Relaxed surfaces of MgHf4MoN6 (C2/m)

Miller indices refer to the conventional cell with roughly a = 5.5 Å, b = 9.4 Å, c = 5.5 Å, beta = 108.6°. A slab's termination, or an adsorbate's site, needn't be the most stable one. Unless it was free, the lattice is the bulk crystal's, which may come from another functional.

A (131) slab (20 Hf, 5 Mg, 5 Mo and 30 N atoms), relaxed in r2SCAN:
60
Lattice="7.0715 0 0 2.7678 8.435 0 0 0 24.088" pbc="T T F"
N 4.908 0.73 7.438
N 6.269 4.936 7.533
N 8.991 6.391 7.497
Mg 2.79 1.418 7.582
N 7.632 2.147 7.599
N 3.413 3.476 7.569
Hf 8.462 4.262 7.647
Hf 6.909 7.059 7.646
N 4.844 7.822 7.565
Hf 9.788 8.432 7.632
Hf 5.514 2.867 7.669
Mo 4.011 5.685 7.828
N 7.057 0.012 9.739
N 8.397 4.235 9.725
Mo 4.84 0.746 9.81
N 2.691 1.458 9.84
Hf 7.718 2.124 9.85
N 5.619 2.912 9.77
Hf 3.473 3.523 9.819
Mg 6.29 4.938 9.816
Hf 9.142 6.337 9.788
N 6.963 6.965 9.755
Hf 4.902 7.738 9.784
N 4.185 5.625 9.945
Mg 0 0 12.044
Hf 5.659 2.796 12.025
Mo 1.384 4.217 12.044
N 6.273 4.957 12.028
N 2.114 6.43 12.035
Hf 7.044 7.028 12.013
N 4.904 7.747 11.983
N 4.936 0.688 12.105
Hf 2.795 1.407 12.075
N 7.726 2.005 12.053
N 3.566 3.478 12.06
Hf 4.18 5.639 12.063
N 5.655 2.81 14.143
Hf 2.121 6.311 14.238
N 7.148 6.977 14.248
Hf 4.937 0.697 14.304
N 2.876 1.47 14.333
Hf 0.697 2.098 14.3
Mg 3.549 3.497 14.272
Hf 6.366 4.912 14.269
N 4.22 5.523 14.318
Mo 5 7.689 14.278
N 2.783 8.423 14.35
N 1.442 4.2 14.363
Mo 5.828 2.75 16.26
Hf 2.93 1.376 16.442
Hf 1.377 4.173 16.441
Hf 4.325 5.568 16.419
Hf 0.051 0.003 16.456
N 4.995 0.613 16.523
N 6.426 4.959 16.519
N 2.207 6.288 16.489
Mg 7.05 7.017 16.506
N 0.849 2.044 16.591
N 3.57 3.499 16.555
N 4.932 7.705 16.65

A (10-1) slab (20 Hf, 5 Mg, 5 Mo and 30 N atoms), relaxed in r2SCAN:
60
Lattice="6.3796 0 0 0 9.4345 0 0 0 24.0887" pbc="T T F"
N 3.207 0 7.417
Mg 1.602 4.717 7.548
N 0.02 0 7.611
N 0.034 3.076 7.574
N 3.184 3.087 7.618
N 3.184 6.347 7.618
N 0.034 6.358 7.574
Hf 1.627 1.575 7.719
Hf 4.782 1.603 7.71
Hf 4.782 7.832 7.71
Hf 1.627 7.859 7.719
Mo 4.826 4.717 7.846
N 1.608 4.717 9.726
Mg 0.01 0 9.816
Mo 3.198 0 9.789
N 1.563 1.617 9.816
N 4.83 1.603 9.793
Hf 3.199 3.216 9.832
Hf 6.37 3.237 9.815
Hf 3.199 6.219 9.832
Hf 6.37 6.198 9.815
N 1.563 7.818 9.816
N 4.83 7.832 9.793
N 4.772 4.717 10.031
N 6.376 0 11.954
Hf 4.778 1.529 12.044
Hf 1.588 1.564 12.044
N 3.213 3.068 12.036
Mo 1.588 4.717 12.044
Mg 4.778 4.717 12.044
N 3.213 6.366 12.036
Hf 1.588 7.871 12.044
Hf 4.778 7.906 12.044
N 3.18 0 12.135
N 6.343 3.068 12.053
N 6.343 6.366 12.053
N 4.784 4.717 14.058
Mg 3.166 0 14.273
Mo 6.358 0 14.3
N 1.613 1.617 14.273
N 4.726 1.603 14.296
Hf 3.186 3.237 14.274
Hf 6.357 3.216 14.257
Hf 3.186 6.198 14.274
Hf 6.357 6.219 14.257
N 1.613 7.818 14.273
N 4.726 7.832 14.296
N 1.568 4.717 14.363
Mo 4.73 4.717 16.243
Hf 1.549 1.575 16.37
Hf 4.773 1.603 16.379
Hf 4.773 7.832 16.379
Hf 1.549 7.859 16.37
N 3.156 0 16.478
N 3.142 3.076 16.515
N 6.372 3.087 16.47
Mg 1.574 4.717 16.541
N 6.372 6.347 16.47
N 3.142 6.358 16.515
N 6.349 0 16.672
